Relaxed structures: amorphous Si oxynitride with 35% N

A learned potential made each cell by melting and quenching, and set its density. DFT then relaxed only the atoms.

A cell of the glass (N18O33Si30), relaxed in r2SCAN:
81
Lattice="10.1152 0 0 0 10.1152 0 0 0 10.1152" pbc="T T T"
O 4.418 4.705 0.019
O 7.144 4.022 0.346
Si 1.971 8.111 0.391
O 2.912 6.764 0.462
O 8.157 8.004 0.52
Si 0.113 2.133 0.619
Si 8.777 4.865 0.555
Si 7.094 2.286 0.822
O 2.963 9.395 0.833
N 8.612 1.61 0.868
N 0.747 8.068 1.624
Si 9.059 7.612 1.844
O 5.099 8.252 1.84
N 8.795 5.855 1.926
Si 3.987 9.473 2.078
N 0.585 1.993 2.226
O 6.89 2.341 2.404
Si 8.638 2.016 2.601
O 4.615 0.665 2.78
O 1.764 4.404 2.93
O 3.897 5.93 3.026
Si 4.574 7.376 3.101
N 9.044 3.587 3.231
Si 0.647 3.244 3.314
N 8.564 8.175 3.302
Si 1.384 8.258 3.254
N 3.187 8.594 3.415
Si 8.496 5.179 3.481
O 8.625 0.829 3.677
Si 2.494 5.529 3.814
O 1.531 6.804 3.944
O 6.953 5.541 3.982
O 0.646 9.352 4.195
Si 9.067 9.463 4.185
Si 4.77 1.292 4.311
O 3.846 2.637 4.324
O 9.537 5.657 4.645
N 5.347 7.758 4.58
O 6.269 1.457 4.894
N 1.053 2.97 4.984
Si 3.913 8.663 5.13
Si 6.452 6.49 5.222
Si 2.72 3.255 5.365
N 2.904 4.983 5.418
N 4.021 0.199 5.47
O 8.536 2.544 5.826
N 8.379 9.77 5.793
Si 7.568 1.219 5.881
O 7.801 6.654 6.14
Si 9.988 3.148 6.244
O 5.341 5.819 6.191
Si 9.413 6.208 6.162
N 3.063 7.729 6.312
Si 3.753 6.079 6.471
O 3.024 2.469 6.742
N 0.064 7.716 6.745
Si 3.355 0.876 6.918
N 9.912 4.74 7.026
Si 8.903 8.897 7.173
Si 1.67 8.354 7.28
N 1.943 10.101 7.325
O 6.953 1.296 7.412
O 0.372 2.263 7.505
O 4.465 1.019 8.093
O 3.749 5.949 8.066
O 7.763 8.199 8.103
Si 0.714 0.851 8.191
O 9.581 9.958 8.2
O 5.82 3.552 8.261
Si 5.802 1.889 8.36
Si 0.147 4.788 8.741
O 1.606 8.088 8.917
O 1.742 4.951 9.054
N 9.076 5.92 9.33
O 6.47 6.193 9.265
Si 7.863 7.128 9.299
Si 5.897 4.687 9.441
Si 3.156 5.569 9.512
O 1.048 1.257 9.717
O 6.013 1.648 9.955
N 9.874 3.711 10.056

A cell of the glass (N18O33Si30), relaxed in r2SCAN:
81
Lattice="10.1152 0 0 0 10.1152 0 0 0 10.1152" pbc="T T T"
N 9.208 4.335 0.071
O 9.125 7.408 0.148
O 1.903 6.91 0.255
Si 0.365 3.145 0.389
Si 3.199 5.974 0.477
N 4.848 6.566 0.475
O 0.181 1.507 0.583
Si 8.221 8.661 0.651
Si 7.707 4.602 0.79
Si 0.609 10.054 0.762
O 6.489 1.47 0.991
O 6.797 8.356 1.352
O 7.311 5.961 1.551
Si 6.025 6.948 1.641
O 1.05 3.465 1.821
O 2.944 5.287 1.891
O 9.136 9.451 1.863
O 1.565 9.599 2.018
N 7.72 3.492 2.121
Si 6.436 2.418 2.295
O 4.911 2.763 2.745
O 0.506 5.945 2.972
O 5.432 6.914 3.134
Si 2.068 5.587 3.186
Si 1.366 2.893 3.302
N 2.424 1.523 3.374
Si 9.008 9.176 3.565
Si 1.754 10.052 3.567
Si 8.489 3.368 3.673
O 8.948 7.603 3.805
Si 4.042 1.887 3.868
O 7.161 2.069 3.894
O 5.073 0.59 3.973
N 9.949 2.512 4.018
O 2.893 6.748 3.96
N 2.16 4.161 4.101
O 7.565 9.7 4.075
Si 9.6 6.183 4.235
N 0.168 10.022 4.324
Si 4.475 6.598 4.383
N 8.53 4.846 4.499
O 2.728 9.225 4.537
Si 6.542 0.656 4.661
O 4.56 5.064 4.932
Si 0.051 1.344 5.317
Si 3.261 4.181 5.418
N 3.844 2.542 5.456
O 0.423 6.328 5.546
N 4.716 7.668 5.673
Si 3.323 8.65 5.958
O 1.459 1.407 6.145
Si 7.859 4.955 6.146
O 6.391 0.634 6.248
N 7.316 6.485 6.25
O 7.026 3.46 6.283
O 8.947 1.566 6.355
Si 3.04 1.529 6.623
N 2.43 4.828 6.824
Si 1.418 6.316 6.83
Si 5.949 7.15 6.845
O 2.243 7.729 6.761
N 3.79 10.089 6.828
Si 8.171 2.742 7.237
N 9.008 4.244 7.329
Si 5.426 10.032 7.393
O 6.019 8.567 7.686
O 5.335 6.052 7.9
O 3.189 2.427 7.962
Si 2.618 3.916 8.333
N 0.47 6.347 8.281
Si 9.926 4.775 8.645
O 7.769 2.105 8.677
O 5.59 0.743 8.771
N 1.105 3.669 9.058
Si 5.205 5.401 9.344
N 3.616 4.749 9.431
N 0.734 9.191 9.525
Si 6.952 1.028 9.585
Si 0.578 7.541 9.574
O 7.902 9.844 9.714
O 6.461 4.436 9.818

A cell of the glass (N18O33Si30), relaxed in r2SCAN:
81
Lattice="10.1152 0 0 0 10.1152 0 0 0 10.1152" pbc="T T T"
O 5.068 8.53 0.167
Si 7.745 0.623 0.254
O 0.63 3.937 0.252
Si 4.826 1.307 0.474
Si 8.644 8.042 0.553
O 6.214 0.508 0.672
Si 5.904 3.931 0.825
O 1.284 0.551 0.991
O 7.395 3.525 1.402
O 4.275 6.663 1.4
Si 5.378 7.878 1.611
O 8.546 0.782 1.655
N 7.155 7.747 1.71
Si 0.981 4.083 1.838
O 9.531 8.227 1.913
O 4.328 1.169 2.067
N 4.813 4.065 2.143
O 2.113 5.231 2.139
O 1.829 2.756 2.271
Si 3.744 5.447 2.305
Si 1.467 1.213 2.417
O 9.653 4.11 2.654
Si 8.081 3.618 2.882
Si 8.301 8.018 3.026
N 4.724 8.661 3.082
Si 8.711 0.767 3.278
Si 4.276 0.178 3.377
N 0.249 0.955 3.523
O 2.542 0.399 3.567
O 8.001 2.182 3.684
O 7.012 4.532 3.708
Si 5.392 4.393 3.81
N 4.428 5.818 3.846
O 8.683 6.701 3.86
N 8.333 9.39 4.137
Si 4.647 7.435 4.461
Si 1.242 0.411 4.778
O 4.757 0.793 4.807
O 5.022 3.34 5.017
O 0.872 6.338 5.131
Si 9.357 6.261 5.252
N 0.782 9.039 5.373
O 8.776 4.799 5.646
N 5.89 7.572 5.555
N 3.339 7.652 5.621
Si 9.141 9.023 5.736
O 1.395 1.641 5.8
Si 1.681 7.596 5.849
Si 4.833 2.001 5.937
N 8.94 7.458 6.437
O 8.908 0.086 6.838
Si 4.76 7.512 6.765
O 3.525 2.042 6.917
O 9.277 2.649 7.024
O 6.009 1.784 7.055
Si 8.651 4.138 7.128
Si 1.939 2.111 7.278
O 1.389 7.462 7.433
O 4.951 6.158 7.746
N 7.055 4.111 7.842
O 4.485 8.745 7.808
Si 9.322 1.264 7.889
O 1.702 3.597 7.898
N 9.633 5.172 8.073
Si 8.956 6.793 8.058
N 0.968 1.071 8.385
Si 6.583 2.536 8.409
Si 6.275 5.56 8.468
O 7.397 6.735 8.499
Si 0.93 4.632 8.909
N 8.006 1.624 9.002
Si 1.322 7.398 9.04
O 1.876 5.891 9.332
Si 3.938 9.034 9.278
N 9.746 7.44 9.443
Si 1.91 0.274 9.634
N 3.623 0.61 9.603
N 2.262 8.688 9.572
N 5.464 2.713 9.786
O 8.207 9.318 9.79
O 5.982 5.269 10.038

A cell of the glass (N18O33Si30), relaxed in r2SCAN:
81
Lattice="10.1152 0 0 0 10.1152 0 0 0 10.1152" pbc="T T T"
Si 8.217 2.423 0.212
O 3.513 1.358 0.712
O 2.573 4.959 0.741
N 1.359 9.742 0.656
Si 5.042 8.133 0.902
O 8.877 9.165 1.026
O 7.485 1.227 1.056
O 8.251 3.714 1.237
O 6.262 9.049 1.502
Si 7.652 9.886 1.794
O 0.449 4.51 2.057
O 4.19 7.44 2.144
Si 2.05 4.463 2.184
Si 3.597 1.737 2.282
Si 1.657 9.636 2.373
O 2.558 2.966 2.532
Si 9.067 4.234 2.534
O 1.607 8.006 2.477
O 5.093 2.264 2.667
N 3.153 0.251 3.061
Si 2.894 7.227 3.127
O 0.509 0.324 3.158
N 2.482 5.56 3.443
O 8.536 5.472 3.482
N 8.061 9.966 3.515
O 9.083 3.062 3.65
O 6.415 4.271 3.921
Si 5.697 2.845 4.055
O 5.486 9.276 4.26
Si 9.584 0.198 4.369
Si 3.895 9.62 4.521
N 2.955 8.188 4.604
Si 6.86 10.032 4.744
Si 7.532 5.13 4.756
N 6.444 1.569 5.021
Si 1.678 5.364 4.989
O 0.781 6.725 5.123
O 4.519 3.032 5.162
Si 9.401 3.115 5.252
O 9.419 1.482 5.399
O 7.042 6.535 5.378
N 0.777 4.007 5.571
Si 1.489 8.136 5.55
N 0.183 9.263 5.594
N 4.012 0.365 6.023
Si 5.088 1.745 6.042
N 8.161 4.085 6.067
O 2.811 5.532 6.164
N 7.558 9.279 6.159
O 2.361 2.197 6.401
Si 7.23 7.623 6.581
Si 1.45 3.34 7.034
Si 9.177 9.137 6.954
O 2.133 7.993 7.072
Si 3.24 1.222 7.332
N 8.773 7.503 7.37
Si 2.455 6.444 7.481
O 5.907 7.476 7.515
O 0.175 2.497 7.647
N 4.808 2.043 7.704
Si 7.734 4.26 7.813
O 0.977 5.93 7.946
N 6.096 4.839 7.985
O 2.256 3.803 8.397
Si 9.663 6.517 8.429
Si 5.377 6.329 8.545
N 9.736 9.863 8.465
N 2.202 0.778 8.598
Si 5.616 3.254 8.644
N 3.661 6.064 8.61
Si 0.426 1.266 8.702
O 8.782 5.176 8.655
N 7.331 2.871 8.885
Si 3.225 4.605 9.435
O 10.068 7.425 9.717
O 4.548 3.716 9.79
Si 2.839 0.099 10.042
O 9.771 1.935 10.008
Si 10.031 9.02 10.027
O 5.672 6.963 10.053
O 3.989 9.038 10.108

A cell of the glass (N18O33Si30), relaxed in r2SCAN:
81
Lattice="10.1152 0 0 0 10.1152 0 0 0 10.1152" pbc="T T T"
N 4.383 7.495 0.152
N 3.261 4.553 0.3
Si 3.008 6.34 0.318
Si 9.581 8.803 0.289
Si 6.917 0.298 0.481
O 9.725 7.173 0.486
O 4.109 0.056 0.694
O 6.851 1.857 0.885
Si 2.944 1.129 0.954
N 9.989 1.853 0.999
Si 6.802 3.49 1.06
Si 9.861 3.619 1.169
Si 4.775 8.817 1.328
O 8.298 3.979 1.416
O 1.795 0.26 1.738
O 2.12 6.574 1.682
N 6.49 9.269 1.727
Si 3.935 3.896 1.829
O 3.583 2.31 1.853
N 9.386 9.399 1.955
Si 0.276 0.681 2.211
N 5.655 3.987 2.251
O 0.563 4.345 2.409
O 3.994 8.595 2.71
Si 1.657 5.497 2.83
Si 7.911 8.852 2.761
O 7.934 7.257 3.12
N 3.148 4.682 3.152
O 0.425 1.199 3.74
Si 5.975 4.489 3.911
O 5.786 6.135 4.03
O 1.1 6.291 4.158
Si 3.712 8.914 4.254
O 8.01 9.544 4.263
Si 7.383 6.407 4.413
N 7.627 4.667 4.559
O 2.632 10.105 4.564
O 2.451 2.672 4.706
Si 3.288 4.043 4.736
Si 1.669 1.277 4.801
O 3.259 7.53 4.88
N 4.933 3.601 4.991
O 5.115 9.261 4.984
Si 2.072 6.642 5.454
O 2.701 5.163 5.788
N 7.86 7.251 5.833
Si 8.142 8.969 5.779
Si 7.991 3.949 6.092
O 7.099 2.58 6.163
O 1.052 1.415 6.291
Si 5.47 2.609 6.311
O 9.571 3.604 6.337
O 4.811 1.143 6.523
Si 5.339 9.71 6.523
O 9.559 9.166 6.589
O 1.498 7.588 6.661
N 7.033 9.727 6.836
Si 0.525 2.69 7.159
N 7.395 4.988 7.397
Si 7.937 6.622 7.489
Si 0.367 8.301 7.629
O 4.622 8.606 7.552
O 5.133 3.379 7.695
O 1.747 3.593 7.806
N 9.576 6.842 8.087
O 4.905 5.896 8.213
Si 5.946 4.628 8.303
O 9.876 1.938 8.385
N 6.885 7.573 8.529
Si 7.189 9.282 8.481
Si 5.154 7.449 8.643
O 5.993 0.015 9.247
O 1.878 6.557 9.248
N 0.628 9.406 9.182
Si 2.01 3.651 9.449
Si 0.564 1.124 9.534
Si 0.28 6.142 9.483
N 2.142 1.909 9.75
N 8.264 9.691 9.738
O 6.348 4.224 9.81
N 0.428 4.448 9.909

A cell of the glass (N18O33Si30), relaxed in r2SCAN:
81
Lattice="10.1152 0 0 0 10.1152 0 0 0 10.1152" pbc="T T T"
Si 3.683 9.453 0.021
Si 8.204 9.281 0.084
N 9.712 8.3 0.231
N 8.219 0.965 0.291
N 1.748 3.123 0.359
O 2.279 8.732 0.37
Si 7.2 4.406 1.108
O 7.244 8.599 1.239
N 5.479 4.48 1.312
O 7.645 5.963 1.318
Si 0.948 8.751 1.283
O 4.635 9.84 1.266
N 3.821 2.208 1.421
O 0.697 0.136 1.827
Si 8.003 1.726 1.822
O 8.232 3.372 1.812
O 5.133 6.941 1.817
Si 6.753 7.217 1.949
Si 2.432 3.153 1.959
Si 4.814 1.038 2.208
Si 4.499 5.494 2.331
N 2.914 4.717 2.519
N 6.483 1.332 2.558
O 1.345 7.922 2.661
N 8.94 1.243 3.191
Si 0.518 0.914 3.261
N 1.726 2.177 3.273
O 7.022 7.197 3.55
O 4.097 0.71 3.651
Si 7.424 0.945 3.958
O 4.552 5.643 3.997
O 9.409 7.84 4.059
Si 0.848 8.229 4.197
Si 3.091 1.796 4.317
Si 3.273 4.63 4.261
O 3.935 3.155 4.428
O 7.328 9.558 4.468
Si 7.914 8.068 4.581
N 0.96 9.926 4.591
O 1.893 4.749 5.133
O 7.096 1.939 5.167
O 1.569 7.397 5.408
O 2.688 1.408 5.829
O 10.081 3.054 6.062
Si 1.616 0.25 6.163
O 9.69 5.593 6.235
Si 0.758 4.466 6.265
N 7.927 7.813 6.27
O 4.237 4.664 6.467
O 7.126 5.198 6.479
Si 6.755 1.654 6.709
O 6.196 0.128 6.859
Si 8.338 6.241 6.879
Si 1.945 7.609 7.017
O 2.385 9.172 6.955
Si 5.769 4.575 7.074
O 0.532 0.828 7.223
O 5.883 2.945 7.167
O 5.561 7.814 7.175
Si 6.848 8.792 7.272
Si 9.72 2.149 7.369
N 8.117 1.675 7.664
N 1.621 4.313 7.772
Si 3.264 4.81 7.829
N 3.128 6.592 7.756
O 0.644 7.485 7.965
Si 4.66 7.11 8.294
O 8.527 6.393 8.496
N 5.422 5.543 8.572
O 7.551 8.985 8.735
N 9.683 3.041 8.863
N 3.914 3.596 9.03
Si 8.147 2.333 9.249
Si 9.898 6.938 9.231
O 3.345 0.759 9.329
Si 0.83 4.061 9.346
O 4.525 8.293 9.389
N 6.981 3.546 9.697
Si 5.351 4.223 9.715
Si 3.207 2.287 9.934
O 0.442 5.579 9.9
